Relaxed structures from a DFT study of interstitial K at the Lomer edge dislocation in Si (Fd-3m)

They can include metastable forms and reference structures, such as a clean host or a free molecule. Learned potentials proposed many of the starting structures, and made any amorphous part.

The defect in the dipole's cell (KSi560, charge -1), relaxed in r2SCAN:
561
Lattice="19.118 -19.3038 -1.9265 19.1181 19.3038 1.9234 0 0 15.3992" pbc="T T T"
Si 29.315 -4.666 -0.085
Si 19.205 -17.243 -0.003
Si 21.222 -15.864 -0.002
Si 17.403 -15.825 -0.006
Si 15.897 -11.67 -0.003
Si 19.632 -11.735 -0.002
Si 23.472 -11.736 -0.002
Si 12.126 -11.546 -0.003
Si 25.453 -10.377 -0.003
Si 10.191 -10.285 -0.001
Si 14.052 -10.285 -0.002
Si 17.788 -10.312 -0.001
Si 21.557 -10.345 -0.002
Si 8.277 -6.467 -0.001
Si 12.121 -6.465 -0.001
Si 15.833 -6.302 -0.001
Si 19.536 -6.191 -0.002
Si 23.392 -6.171 -0.004
Si 27.326 -6.067 -0.015
Si 31.294 -6.069 -0.015
Si 10.198 -5.234 -0.001
Si 6.493 -5.019 -0.001
Si 13.904 -5.016 -0.001
Si 17.587 -4.81 -0.001
Si 21.4 -4.805 -0.002
Si 25.283 -4.75 -0.008
Si 33.343 -4.744 -0.009
Si 9.011 -1.241 -0.001
Si 11.393 -1.238 -0.001
Si 5.418 -0.762 0
Si 14.984 -0.759 -0.001
Si 1.547 -0.705 -0.001
Si 18.841 -0.701 -0.002
Si 22.699 -0.663 -0.004
Si 35.912 -0.66 -0.007
Si 26.614 -0.524 -0.021
Si 31.98 -0.53 -0.02
Si 29.312 -3.267 1.815
Si 18.866 -18.585 1.924
Si 17.584 -14.475 1.923
Si 21.399 -14.494 1.923
Si 19.537 -13.1 1.924
Si 23.401 -13.137 1.923
Si 15.83 -12.981 1.924
Si 10.195 -9.005 1.924
Si 14.054 -9.001 1.924
Si 17.789 -8.976 1.924
Si 21.556 -8.955 1.923
Si 25.448 -8.944 1.922
Si 29.312 -8.938 1.922
Si 8.262 -7.742 1.924
Si 12.128 -7.741 1.924
Si 15.899 -7.615 1.924
Si 19.635 -7.557 1.923
Si 23.474 -7.569 1.922
Si 27.374 -7.496 1.92
Si 10.201 -3.988 1.924
Si 6.591 -3.718 1.924
Si 13.814 -3.714 1.924
Si 17.394 -3.454 1.924
Si 21.202 -3.437 1.923
Si 25.103 -3.363 1.921
Si 33.511 -3.353 1.92
Si 8.512 -2.474 1.924
Si 11.889 -2.473 1.924
Si 4.995 -2.095 1.925
Si 15.411 -2.09 1.924
Si 19.196 -2.039 1.923
Si 23.031 -2.012 1.922
Si 35.596 -2.015 1.919
Si 26.946 -1.882 1.891
Si 31.65 -1.9 1.89
Si 7.948 1.897 1.924
Si 12.453 1.899 1.924
Si 3.945 2.024 1.924
Si 16.445 2.028 1.923
Si 20.292 2.057 1.922
Si 24.066 2.122 1.905
Si 34.534 2.127 1.905
Si 27.598 2.525 1.886
Si 31.006 2.525 1.887
Si 10.203 3.111 1.924
Si 6.051 3.343 1.924
Si 14.346 3.348 1.924
Si 18.285 3.444 1.923
Si 22.087 3.482 1.918
Si 25.665 3.746 1.914
Si 32.936 3.751 1.913
Si 29.302 4.023 1.91
Si 8.26 7.48 1.924
Si 12.131 7.481 1.924
Si 16.035 7.569 1.923
Si 19.869 7.57 1.923
Si 23.604 7.631 1.921
Si 27.375 7.755 1.921
Si 10.198 8.92 1.923
Si 14.06 8.927 1.922
Si 17.948 8.961 1.923
Si 21.715 8.991 1.923
Si 25.45 9.016 1.923
Si 23.683 12.998 1.923
Si 16.114 13.133 1.922
Si 19.978 13.112 1.923
Si 18.114 14.499 1.923
Si 21.93 14.491 1.923
Si 21.222 -15.863 3.849
Si 19.633 -11.734 3.849
Si 23.473 -11.736 3.848
Si 25.454 -10.377 3.848
Si 10.191 -10.285 3.85
Si 14.052 -10.285 3.849
Si 17.788 -10.312 3.849
Si 21.558 -10.345 3.848
Si 8.277 -6.468 3.85
Si 12.121 -6.466 3.849
Si 15.833 -6.302 3.849
Si 19.535 -6.192 3.849
Si 23.392 -6.171 3.848
Si 27.335 -6.058 3.848
Si 31.289 -6.061 3.848
Si 10.198 -5.234 3.849
Si 6.494 -5.019 3.849
Si 13.904 -5.016 3.849
Si 17.587 -4.81 3.849
Si 21.399 -4.805 3.849
Si 25.283 -4.751 3.848
Si 33.345 -4.745 3.848
Si 29.321 -4.645 3.848
K 29.292 -1.299 3.848
Si 9.011 -1.241 3.849
Si 11.393 -1.239 3.849
Si 5.42 -0.762 3.85
Si 14.981 -0.759 3.849
Si 1.553 -0.706 3.85
Si 18.833 -0.701 3.849
Si 22.681 -0.665 3.849
Si 35.93 -0.664 3.847
Si 26.526 -0.462 3.848
Si 32.061 -0.474 3.848
Si 7.554 0.547 3.849
Si 12.85 0.55 3.849
Si 3.614 0.671 3.85
Si 16.784 0.678 3.849
Si 20.642 0.718 3.848
Si 24.444 0.817 3.849
Si 34.16 0.815 3.847
Si 28.049 1.368 3.847
Si 30.551 1.367 3.848
Si 10.199 4.572 3.849
Si 6.176 4.741 3.849
Si 14.216 4.742 3.849
Si 18.102 4.81 3.849
Si 21.908 4.829 3.849
Si 25.593 5.036 3.848
Si 33.018 5.041 3.847
Si 29.306 5.254 3.847
Si 8.238 6.035 3.849
Si 12.159 6.037 3.849
Si 16.107 6.17 3.849
Si 19.961 6.205 3.849
Si 23.664 6.32 3.848
Si 27.381 6.481 3.848
Si 31.23 6.485 3.847
Si 17.952 10.349 3.849
Si 21.721 10.325 3.848
Si 25.455 10.299 3.848
Si 14.061 10.356 3.847
Si 16.035 11.732 3.848
Si 19.876 11.745 3.848
Si 23.611 11.686 3.848
Si 12.138 11.802 3.846
Si 22.128 15.846 3.849
Si 18.31 15.868 3.849
Si 20.321 17.255 3.848
Si 19.205 -17.243 3.851
Si 17.403 -15.825 3.853
Si 15.897 -11.67 3.851
Si 12.126 -11.546 3.851
Si 18.856 -18.588 5.775
Si 17.586 -14.473 5.779
Si 21.399 -14.493 5.774
Si 19.539 -13.1 5.775
Si 23.402 -13.137 5.773
Si 15.833 -12.979 5.779
Si 10.195 -9.005 5.775
Si 14.054 -9.002 5.775
Si 17.788 -8.977 5.775
Si 21.556 -8.955 5.774
Si 25.448 -8.944 5.774
Si 29.312 -8.938 5.774
Si 8.262 -7.742 5.775
Si 12.129 -7.74 5.774
Si 15.898 -7.615 5.774
Si 19.634 -7.557 5.774
Si 23.474 -7.569 5.774
Si 27.373 -7.497 5.776
Si 10.201 -3.988 5.774
Si 6.591 -3.718 5.774
Si 13.813 -3.713 5.774
Si 17.394 -3.454 5.773
Si 21.202 -3.436 5.774
Si 25.104 -3.363 5.775
Si 33.511 -3.354 5.775
Si 8.512 -2.474 5.774
Si 11.889 -2.472 5.774
Si 4.994 -2.095 5.775
Si 15.411 -2.09 5.774
Si 19.196 -2.039 5.774
Si 23.031 -2.012 5.776
Si 35.596 -2.015 5.774
Si 26.947 -1.883 5.805
Si 31.65 -1.901 5.806
Si 7.948 1.897 5.774
Si 12.453 1.899 5.774
Si 3.945 2.024 5.775
Si 16.445 2.028 5.774
Si 20.291 2.057 5.775
Si 24.066 2.121 5.793
Si 34.534 2.127 5.789
Si 27.598 2.524 5.809
Si 31.007 2.525 5.809
Si 10.203 3.111 5.774
Si 6.051 3.344 5.774
Si 14.346 3.348 5.774
Si 18.284 3.445 5.774
Si 22.086 3.482 5.78
Si 25.665 3.746 5.782
Si 32.936 3.752 5.781
Si 29.302 4.023 5.784
Si 8.26 7.481 5.774
Si 12.131 7.482 5.774
Si 16.034 7.57 5.774
Si 19.869 7.571 5.774
Si 23.604 7.631 5.775
Si 27.375 7.755 5.775
Si 10.198 8.92 5.774
Si 14.059 8.928 5.774
Si 17.948 8.962 5.774
Si 21.715 8.991 5.774
Si 25.45 9.016 5.774
Si 23.684 12.998 5.773
Si 16.116 13.133 5.774
Si 19.979 13.111 5.774
Si 18.117 14.499 5.774
Si 21.931 14.491 5.774
Si 29.311 -3.267 5.881
Si 19.202 -17.244 7.699
Si 21.22 -15.865 7.698
Si 17.395 -15.833 7.7
Si 15.898 -11.669 7.704
Si 19.634 -11.733 7.7
Si 23.473 -11.736 7.699
Si 12.127 -11.544 7.704
Si 25.453 -10.377 7.7
Si 10.191 -10.284 7.701
Si 14.052 -10.284 7.701
Si 17.789 -10.311 7.701
Si 21.558 -10.344 7.699
Si 8.277 -6.466 7.699
Si 12.121 -6.464 7.699
Si 15.834 -6.301 7.699
Si 19.537 -6.19 7.699
Si 23.393 -6.171 7.7
Si 27.326 -6.068 7.711
Si 31.294 -6.069 7.712
Si 10.198 -5.233 7.699
Si 6.493 -5.018 7.699
Si 13.905 -5.015 7.699
Si 17.588 -4.809 7.698
Si 21.401 -4.805 7.699
Si 25.284 -4.75 7.704
Si 33.343 -4.745 7.704
Si 9.011 -1.241 7.699
Si 11.393 -1.239 7.699
Si 5.418 -0.762 7.7
Si 14.984 -0.759 7.699
Si 1.547 -0.706 7.701
Si 18.841 -0.701 7.7
Si 22.699 -0.663 7.702
Si 35.912 -0.661 7.7
Si 26.614 -0.524 7.717
Si 31.98 -0.53 7.715
Si 7.553 0.547 7.699
Si 12.851 0.55 7.699
Si 3.61 0.671 7.7
Si 16.788 0.677 7.7
Si 20.652 0.715 7.699
Si 24.498 0.779 7.711
Si 34.11 0.78 7.705
Si 28.108 1.239 7.697
Si 30.495 1.241 7.698
Si 10.199 4.572 7.7
Si 6.176 4.741 7.699
Si 14.216 4.742 7.7
Si 18.101 4.81 7.7
Si 21.905 4.832 7.705
Si 25.589 5.039 7.709
Si 33.022 5.044 7.708
Si 29.307 5.261 7.71
Si 8.239 6.035 7.699
Si 12.159 6.037 7.699
Si 16.107 6.17 7.7
Si 19.959 6.207 7.701
Si 23.661 6.322 7.703
Si 27.378 6.484 7.703
Si 31.233 6.487 7.702
Si 17.952 10.35 7.7
Si 21.721 10.325 7.699
Si 25.455 10.299 7.699
Si 14.061 10.356 7.701
Si 16.034 11.733 7.701
Si 19.876 11.745 7.699
Si 23.611 11.686 7.698
Si 12.137 11.803 7.703
Si 22.127 15.847 7.698
Si 18.311 15.868 7.699
Si 20.321 17.255 7.699
Si 29.315 -4.666 7.781
Si 18.851 -18.589 9.623
Si 17.583 -14.476 9.623
Si 21.398 -14.495 9.622
Si 19.536 -13.102 9.623
Si 23.4 -13.139 9.622
Si 15.825 -12.989 9.624
Si 10.195 -9.002 9.624
Si 14.055 -8.997 9.624
Si 17.79 -8.973 9.624
Si 21.556 -8.954 9.624
Si 25.445 -8.948 9.628
Si 29.312 -8.938 9.625
Si 8.261 -7.74 9.624
Si 12.129 -7.738 9.624
Si 15.9 -7.612 9.624
Si 19.636 -7.556 9.624
Si 23.474 -7.57 9.625
Si 27.369 -7.501 9.634
Si 10.201 -3.987 9.624
Si 6.589 -3.717 9.624
Si 13.816 -3.712 9.624
Si 17.401 -3.453 9.623
Si 21.217 -3.435 9.624
Si 25.152 -3.348 9.624
Si 33.464 -3.34 9.624
Si 29.303 -3.115 9.632
Si 8.511 -2.474 9.624
Si 11.89 -2.473 9.624
Si 4.99 -2.095 9.625
Si 15.415 -2.09 9.624
Si 19.206 -2.041 9.624
Si 23.054 -2.014 9.624
Si 35.571 -2.017 9.623
Si 27.039 -1.891 9.625
Si 31.566 -1.897 9.626
Si 7.947 1.897 9.624
Si 12.454 1.898 9.624
Si 3.943 2.024 9.625
Si 16.446 2.027 9.624
Si 20.295 2.055 9.624
Si 24.075 2.108 9.631
Si 34.525 2.112 9.628
Si 27.611 2.48 9.622
Si 30.994 2.48 9.622
Si 10.203 3.11 9.624
Si 6.05 3.343 9.624
Si 14.347 3.347 9.624
Si 18.287 3.442 9.624
Si 22.094 3.475 9.627
Si 25.684 3.721 9.623
Si 32.919 3.726 9.622
Si 29.303 3.994 9.622
Si 8.26 7.48 9.625
Si 12.13 7.482 9.625
Si 16.034 7.569 9.625
Si 19.867 7.573 9.625
Si 23.603 7.632 9.628
Si 27.375 7.757 9.627
Si 10.198 8.92 9.625
Si 14.06 8.927 9.626
Si 17.946 8.963 9.625
Si 21.714 8.992 9.625
Si 25.449 9.017 9.625
Si 23.683 12.999 9.623
Si 16.114 13.134 9.627
Si 19.977 13.112 9.624
Si 18.114 14.5 9.625
Si 21.93 14.492 9.623
Si 19.202 -17.244 11.547
Si 21.22 -15.865 11.547
Si 17.395 -15.833 11.545
Si 15.898 -11.669 11.544
Si 19.633 -11.734 11.547
Si 23.47 -11.74 11.547
Si 12.127 -11.544 11.543
Si 25.45 -10.383 11.547
Si 10.191 -10.284 11.547
Si 14.052 -10.284 11.546
Si 17.789 -10.311 11.546
Si 21.557 -10.346 11.547
Si 8.277 -6.466 11.549
Si 12.121 -6.464 11.549
Si 15.834 -6.3 11.549
Si 19.538 -6.19 11.549
Si 23.396 -6.167 11.548
Si 27.343 -6.04 11.548
Si 31.274 -6.04 11.547
Si 10.198 -5.233 11.549
Si 6.492 -5.018 11.549
Si 13.905 -5.015 11.549
Si 17.589 -4.809 11.549
Si 21.403 -4.805 11.549
Si 25.289 -4.745 11.548
Si 33.335 -4.741 11.547
Si 29.312 -4.582 11.547
Si 9.011 -1.241 11.548
Si 11.393 -1.238 11.549
Si 5.416 -0.762 11.55
Si 14.986 -0.759 11.549
Si 1.543 -0.706 11.55
Si 18.845 -0.702 11.549
Si 22.708 -0.664 11.549
Si 35.904 -0.662 11.546
Si 26.644 -0.539 11.548
Si 31.956 -0.541 11.547
Si 7.552 0.547 11.549
Si 12.853 0.549 11.549
Si 3.608 0.67 11.549
Si 16.791 0.677 11.548
Si 20.657 0.714 11.548
Si 24.515 0.769 11.549
Si 34.096 0.771 11.547
Si 28.11 1.245 11.547
Si 30.494 1.246 11.548
Si 10.199 4.57 11.549
Si 6.175 4.74 11.549
Si 14.217 4.741 11.549
Si 18.103 4.808 11.548
Si 21.906 4.829 11.548
Si 25.598 5.025 11.548
Si 33.012 5.029 11.547
Si 29.306 5.241 11.547
Si 8.238 6.033 11.549
Si 12.159 6.035 11.549
Si 16.109 6.167 11.548
Si 19.96 6.206 11.548
Si 23.669 6.313 11.548
Si 27.383 6.474 11.548
Si 31.228 6.477 11.547
Si 21.719 10.328 11.548
Si 25.454 10.304 11.548
Si 17.951 10.351 11.55
Si 19.874 11.747 11.549
Si 23.609 11.688 11.548
Si 22.121 15.848 11.549
Si 18.294 15.871 11.549
Si 20.311 17.254 11.548
Si 14.063 10.354 11.555
Si 16.034 11.732 11.552
Si 12.141 11.799 11.561
Si 18.856 -18.588 13.471
Si 17.586 -14.473 13.467
Si 21.399 -14.495 13.472
Si 19.538 -13.1 13.471
Si 23.4 -13.139 13.473
Si 15.833 -12.979 13.468
Si 10.195 -9.005 13.473
Si 14.054 -9.001 13.472
Si 17.788 -8.977 13.472
Si 21.555 -8.955 13.472
Si 25.445 -8.948 13.468
Si 29.312 -8.938 13.47
Si 8.262 -7.742 13.474
Si 12.128 -7.74 13.473
Si 15.898 -7.615 13.473
Si 19.634 -7.558 13.473
Si 23.473 -7.571 13.47
Si 27.369 -7.501 13.461
Si 10.201 -3.987 13.474
Si 6.589 -3.717 13.474
Si 13.816 -3.712 13.474
Si 17.401 -3.453 13.473
Si 21.217 -3.435 13.473
Si 25.152 -3.348 13.471
Si 33.464 -3.339 13.47
Si 29.303 -3.115 13.463
Si 8.511 -2.474 13.473
Si 11.89 -2.472 13.474
Si 4.99 -2.095 13.474
Si 15.415 -2.09 13.473
Si 19.206 -2.041 13.473
Si 23.054 -2.014 13.472
Si 35.571 -2.017 13.47
Si 27.039 -1.89 13.47
Si 31.566 -1.896 13.468
Si 7.947 1.897 13.473
Si 12.454 1.898 13.473
Si 3.943 2.024 13.474
Si 16.447 2.027 13.472
Si 20.295 2.055 13.472
Si 24.075 2.108 13.466
Si 34.526 2.112 13.465
Si 27.611 2.48 13.472
Si 30.994 2.481 13.473
Si 10.203 3.11 13.473
Si 6.05 3.342 13.473
Si 14.347 3.347 13.473
Si 18.288 3.442 13.473
Si 22.095 3.474 13.47
Si 25.684 3.721 13.472
Si 32.919 3.727 13.472
Si 29.303 3.994 13.472
Si 8.26 7.478 13.474
Si 12.131 7.479 13.474
Si 16.037 7.565 13.473
Si 19.868 7.572 13.472
Si 23.604 7.632 13.468
Si 27.375 7.757 13.468
Si 10.198 8.918 13.474
Si 14.064 8.92 13.474
Si 17.948 8.961 13.473
Si 21.714 8.991 13.471
Si 25.449 9.017 13.47
Si 23.682 13 13.473
Si 16.109 13.138 13.474
Si 19.975 13.114 13.474
Si 18.11 14.5 13.474
Si 21.928 14.492 13.473
Si 7.553 0.547 15.399
Si 12.852 0.55 15.398
Si 3.61 0.671 15.399
Si 16.789 0.677 15.397
Si 20.652 0.715 15.397
Si 24.498 0.779 15.387
Si 34.11 0.78 15.388
Si 28.107 1.24 15.397
Si 30.494 1.241 15.397
Si 10.199 4.57 15.399
Si 6.176 4.74 15.399
Si 14.216 4.741 15.398
Si 18.102 4.808 15.397
Si 21.905 4.831 15.392
Si 25.589 5.039 15.386
Si 33.022 5.044 15.386
Si 29.307 5.262 15.383
Si 8.239 6.033 15.399
Si 12.159 6.035 15.399
Si 16.109 6.167 15.399
Si 19.959 6.206 15.396
Si 23.661 6.322 15.392
Si 27.378 6.484 15.392
Si 31.233 6.487 15.392
Si 17.952 10.35 15.398
Si 21.721 10.325 15.397
Si 25.455 10.3 15.396
Si 14.063 10.354 15.393
Si 16.035 11.732 15.396
Si 19.876 11.745 15.397
Si 23.611 11.686 15.397
Si 12.14 11.8 15.387
Si 22.121 15.848 15.398
Si 18.294 15.871 15.398
Si 20.311 17.254 15.398
